Relaxed structures from a DFT study of one Mn atom on free-standing monolayer 1H-WS2 with a vacancy of one W and three of its S neighbours (cut from the upper face)

They can include metastable forms and reference structures, such as a clean host or a free molecule. Learned potentials proposed many of the starting structures, and made any amorphous part.

A slab (MnS51W26, net moment 1 μB), relaxed in r2SCAN+rVV10:
78
Lattice="14.2655 8.2362 0 -14.2655 8.2362 0 0 0 17" pbc="T T F"
S -3.185 1.838 6.867
S 0.03 1.766 6.878
S -1.612 4.603 6.882
S 1.597 4.569 6.91
S 7.898 4.569 6.945
S -0.008 7.347 6.946
S 9.471 7.33 6.882
S -3.159 12.804 6.91
S -1.518 15.562 6.876
S -7.961 4.596 7.021
S -4.785 4.575 6.982
S 4.735 4.57 6.96
S -9.578 7.314 6.997
S -6.369 7.318 6.995
S -3.195 7.33 6.966
S 3.162 7.336 6.969
S 6.32 7.338 6.966
S -11.133 10.004 6.953
S -7.954 10.06 6.974
S -4.772 10.066 6.969
S -1.59 10.086 6.961
S 1.576 10.095 6.974
S 4.743 10.093 6.995
S 7.911 10.092 6.982
S 0.034 12.876 6.954
S 3.142 12.873 6.998
W -1.53 2.747 8.371
W 1.516 2.745 8.435
W 11.12 8.187 8.371
Mn 13.951 8.413 8.44
W -1.621 13.787 8.435
W -4.723 2.726 8.518
W 4.715 2.745 8.524
W -3.175 5.478 8.513
W -0.012 5.476 8.469
W 3.146 5.487 8.517
W 6.325 5.496 8.517
W 9.517 5.508 8.469
W -7.961 8.24 8.548
W -4.771 8.242 8.542
W -1.598 8.246 8.517
W 1.571 8.249 8.525
W 4.741 8.246 8.542
W 7.933 8.246 8.513
W -6.359 10.987 8.525
W -3.178 11.004 8.517
W -0.02 11.016 8.524
W 3.149 11.01 8.548
W -9.561 5.52 8.581
W -6.352 5.493 8.565
W -11.134 8.246 8.567
W 6.332 10.99 8.565
W 1.557 13.756 8.567
S -12.99 7.5 9.787
S -2.975 1.717 9.98
S -1.545 4.491 10.017
S 1.517 4.526 10.043
S 9.603 7.328 10.017
S -3.162 12.895 10.044
S 3.045 1.861 10.075
S -4.729 4.549 10.096
S -7.946 4.587 10.13
S 4.734 4.577 10.082
S 7.936 4.601 10.061
S -6.357 7.335 10.115
S -3.168 7.31 10.085
S -0.017 7.298 10.061
S 3.145 7.314 10.091
S 6.35 7.324 10.084
S -9.574 7.377 10.133
S -7.959 10.087 10.092
S -4.762 10.091 10.091
S -1.597 10.084 10.083
S 1.551 10.085 10.093
S 4.734 10.074 10.115
S 7.961 10.057 10.096
S 3.09 12.839 10.133
S -0.089 12.905 10.075

A slab (MnS51W26, net moment 1 μB), relaxed in r2SCAN+rVV10:
78
Lattice="14.2655 8.2362 0 -14.2655 8.2362 0 0 0 17" pbc="T T F"
S 0.049 1.733 6.878
S -3.146 1.815 6.883
S -1.593 4.564 6.888
S 1.607 4.559 6.896
S 4.744 4.555 6.949
S 0.003 7.336 6.934
S 9.515 7.332 6.888
S -1.574 10.084 6.948
S -6.353 12.799 6.934
S -3.146 12.799 6.896
S -1.477 15.562 6.874
S -7.95 4.589 7.013
S -4.763 4.559 6.974
S -9.604 7.303 7.002
S -6.369 7.306 6.985
S -3.18 7.313 6.956
S 3.176 7.332 6.955
S 6.341 7.332 6.956
S -11.139 9.98 6.958
S -7.952 10.045 6.963
S -4.763 10.054 6.955
S 1.589 10.098 6.963
S 4.753 10.097 6.985
S 7.934 10.079 6.974
S 0.052 12.891 6.958
S 3.138 12.9 7.001
Mn 0.033 16.45 8.319
W -1.505 2.717 8.389
W 1.522 2.739 8.431
W 11.16 8.177 8.388
W -1.612 13.785 8.429
W -4.704 2.714 8.516
W 4.721 2.727 8.517
W -3.155 5.463 8.507
W 0.006 5.463 8.46
W 3.16 5.479 8.503
W 6.337 5.487 8.503
W -7.964 8.233 8.542
W -4.762 8.229 8.527
W -1.585 8.239 8.503
W 1.583 8.247 8.511
W 4.757 8.244 8.527
W 7.956 8.235 8.507
W -6.352 10.976 8.511
W -3.166 10.994 8.502
W -0.002 11.018 8.516
W 3.152 11.014 8.542
W -4.73 13.733 8.459
W -9.548 5.511 8.581
W -6.338 5.481 8.554
W -11.192 8.192 8.573
W 6.349 10.983 8.554
W 1.574 13.83 8.572
S -1.523 4.482 10.018
S 1.538 4.522 10.033
S 7.948 4.59 10.047
S -0.002 7.293 10.048
S 9.622 7.311 10.017
S 11.29 9.952 9.986
S -3.148 12.879 10.032
S 1.334 15.7 10.024
S 3.048 1.834 10.057
S -4.715 4.541 10.089
S -7.927 4.575 10.123
S 4.743 4.568 10.068
S -6.349 7.325 10.101
S -3.155 7.303 10.071
S 3.16 7.312 10.073
S 6.363 7.315 10.071
S -9.576 7.361 10.126
S 7.975 10.047 10.089
S -7.949 10.074 10.083
S -4.754 10.078 10.072
S -1.585 10.079 10.067
S 1.565 10.082 10.083
S 4.746 10.07 10.101
S 3.101 12.847 10.126
S -0.067 12.914 10.056

A slab (MnS51W26, net moment 3 μB), relaxed in r2SCAN+rVV10:
78
Lattice="14.2655 8.2362 0 -14.2655 8.2362 0 0 0 17" pbc="T T F"
Mn 12.895 9.025 6.209
S -3.18 1.837 7.522
S -1.599 4.58 7.572
S 1.62 4.591 7.574
S 4.755 4.565 7.629
S -3.179 7.319 7.634
S 0.004 7.336 7.62
S 3.181 7.335 7.635
S 6.338 7.33 7.633
S 9.499 7.331 7.569
S -11.097 9.992 7.616
S -4.761 10.049 7.634
S -7.933 10.055 7.635
S -1.575 10.071 7.63
S 1.592 10.078 7.636
S -6.353 12.799 7.616
S -3.167 12.771 7.571
S 0.064 12.85 7.619
S -7.946 4.588 7.678
S -4.774 4.578 7.652
S -9.555 7.304 7.651
S -6.353 7.31 7.653
S 4.758 10.082 7.654
S 7.914 10.082 7.651
S 3.163 12.857 7.652
S 0.077 1.618 7.893
S -1.368 15.589 7.869
W -1.581 2.753 9.081
W 1.599 2.801 9.109
W 0.009 5.475 9.149
W 11.093 8.227 9.076
W -4.738 13.726 9.145
W -1.632 13.689 9.106
W -4.732 2.732 9.188
W -9.544 5.51 9.232
W -6.344 5.49 9.226
W -3.16 5.481 9.191
W 3.168 5.494 9.189
W 6.339 5.492 9.185
W -11.111 8.221 9.229
W -7.939 8.234 9.206
W -4.759 8.229 9.207
W -1.587 8.236 9.187
W 1.588 8.242 9.193
W 4.76 8.242 9.207
W 7.94 8.232 9.189
W -9.523 10.971 9.189
W -6.344 10.975 9.191
W -3.174 10.982 9.188
W 0.004 10.998 9.19
W 3.166 10.994 9.207
W 6.339 10.985 9.226
W 1.594 13.749 9.233
S 1.171 15.795 10.181
S 3.067 1.849 10.744
S -1.539 4.508 10.708
S 1.552 4.556 10.73
S 4.754 4.568 10.75
S 7.944 4.588 10.73
S -0.001 7.299 10.733
S 9.594 7.313 10.704
S 11.252 9.972 10.684
S -3.172 12.851 10.729
S -0.071 12.894 10.74
S -4.731 4.549 10.765
S -7.937 4.582 10.791
S -6.347 7.326 10.78
S -3.159 7.307 10.759
S 3.167 7.317 10.761
S 6.36 7.318 10.757
S -9.558 7.367 10.788
S -7.939 10.075 10.758
S -4.754 10.072 10.76
S -1.579 10.072 10.75
S 1.571 10.074 10.76
S 4.749 10.069 10.78
S 7.961 10.058 10.764
S 3.108 12.829 10.79

A slab (MnS51W26, net moment 5 μB), relaxed in r2SCAN+rVV10:
78
Lattice="14.2655 8.2362 0 -14.2655 8.2362 0 0 0 17" pbc="T T F"
S -3.176 1.834 6.868
S 0.037 1.763 6.876
S -1.604 4.599 6.882
S 1.605 4.564 6.909
S 7.907 4.565 6.945
S 0 7.343 6.945
S 9.481 7.325 6.882
S -3.149 12.8 6.91
S -1.507 15.558 6.878
S -7.953 4.591 7.02
S -4.776 4.57 6.981
S 4.744 4.565 6.96
S -9.57 7.31 6.997
S -6.361 7.313 6.994
S -3.186 7.325 6.966
S 3.17 7.331 6.968
S 6.329 7.333 6.966
S -11.126 9.999 6.953
S -7.946 10.056 6.974
S -4.764 10.061 6.969
S -1.582 10.082 6.96
S 1.584 10.09 6.974
S 4.752 10.088 6.994
S 7.92 10.087 6.981
S 0.043 12.871 6.953
S 3.15 12.869 6.997
Mn -0.301 0.176 8.44
W -1.521 2.743 8.371
W 1.522 2.741 8.435
W 11.129 8.182 8.371
W -1.611 13.782 8.436
W -4.714 2.722 8.518
W 4.723 2.74 8.523
W -3.166 5.474 8.512
W -0.003 5.472 8.469
W 3.155 5.481 8.517
W 6.333 5.491 8.516
W 9.526 5.503 8.469
W -7.953 8.235 8.547
W -4.763 8.238 8.541
W -1.589 8.242 8.516
W 1.579 8.244 8.525
W 4.75 8.242 8.541
W 7.942 8.241 8.512
W -6.35 10.983 8.525
W -3.17 10.999 8.517
W -0.011 11.011 8.524
W 3.157 11.005 8.547
W -9.552 5.515 8.58
W -6.343 5.489 8.564
W -11.126 8.241 8.566
W 6.34 10.985 8.564
W 1.565 13.75 8.567
S -12.981 7.494 9.787
S -2.967 1.713 9.98
S -1.536 4.487 10.017
S 1.525 4.522 10.043
S 9.611 7.323 10.017
S -3.154 12.89 10.044
S 3.053 1.856 10.074
S -4.721 4.544 10.096
S -7.937 4.582 10.129
S 4.742 4.572 10.082
S 7.944 4.597 10.061
S -6.349 7.33 10.114
S -3.16 7.306 10.084
S -0.009 7.294 10.061
S 3.153 7.309 10.09
S 6.358 7.32 10.084
S -9.566 7.372 10.132
S -7.951 10.082 10.092
S -4.754 10.087 10.09
S -1.589 10.079 10.082
S 1.559 10.08 10.092
S 4.743 10.069 10.114
S 7.969 10.052 10.096
S 3.099 12.833 10.132
S -0.081 12.899 10.075

A slab (MnS51W26, net moment 3 μB), relaxed in r2SCAN+rVV10:
78
Lattice="14.2655 8.2362 0 -14.2655 8.2362 0 0 0 17" pbc="T T F"
S -0.001 1.861 6.821
S -3.168 1.831 6.942
S 3.166 1.832 6.942
S -0.002 12.792 6.945
S -1.552 15.569 6.902
S 1.55 15.569 6.902
S -4.755 4.565 7.049
S -1.607 4.603 6.964
S 1.605 4.603 6.964
S 4.753 4.565 7.05
S -9.488 7.324 6.971
S 9.486 7.324 6.971
S -0.001 7.353 7.033
S -1.582 10.073 7.048
S 1.58 10.073 7.048
S -6.359 12.798 7.042
S -3.171 12.787 6.971
S 3.168 12.787 6.97
S 6.356 12.798 7.041
S -6.336 7.317 7.06
S -3.176 7.329 7.058
S 3.173 7.329 7.058
S 6.334 7.317 7.06
S -7.939 10.066 7.052
S -4.763 10.061 7.06
S 4.761 10.06 7.059
S 7.937 10.066 7.052
Mn 0 0.101 8.235
W -1.495 2.731 8.435
W 1.493 2.731 8.435
W -11.148 8.192 8.444
W 11.145 8.191 8.445
W -1.579 13.776 8.443
W 1.576 13.776 8.443
W -0.001 5.474 8.542
W -4.706 2.719 8.589
W 4.704 2.72 8.589
W -6.337 5.481 8.615
W -3.161 5.473 8.595
W 3.159 5.473 8.596
W 6.334 5.481 8.616
W -7.95 8.232 8.6
W -4.757 8.236 8.627
W -1.583 8.245 8.613
W 1.581 8.245 8.613
W 4.755 8.236 8.627
W 7.948 8.232 8.6
W -6.351 10.977 8.616
W -3.164 11.001 8.599
W -0.001 11.021 8.59
W 3.162 11.001 8.599
W 6.349 10.977 8.616
W -4.73 13.737 8.554
W 4.728 13.737 8.553
S -2.958 1.719 10.045
S 2.956 1.719 10.045
S -1.524 4.474 10.09
S 1.522 4.474 10.09
S -9.629 7.325 10.096
S 9.627 7.325 10.096
S -3.102 12.907 10.097
S 3.1 12.907 10.097
S -0.001 13.014 10.072
S -4.727 4.542 10.165
S 4.725 4.542 10.165
S -6.363 7.316 10.177
S -3.158 7.302 10.175
S -0.001 7.288 10.151
S 3.156 7.302 10.175
S 6.361 7.316 10.177
S -7.973 10.056 10.166
S -4.748 10.085 10.179
S -1.575 10.102 10.167
S 1.572 10.102 10.167
S 4.746 10.085 10.178
S 7.971 10.057 10.165
S -6.311 12.827 10.154
S 6.308 12.827 10.154
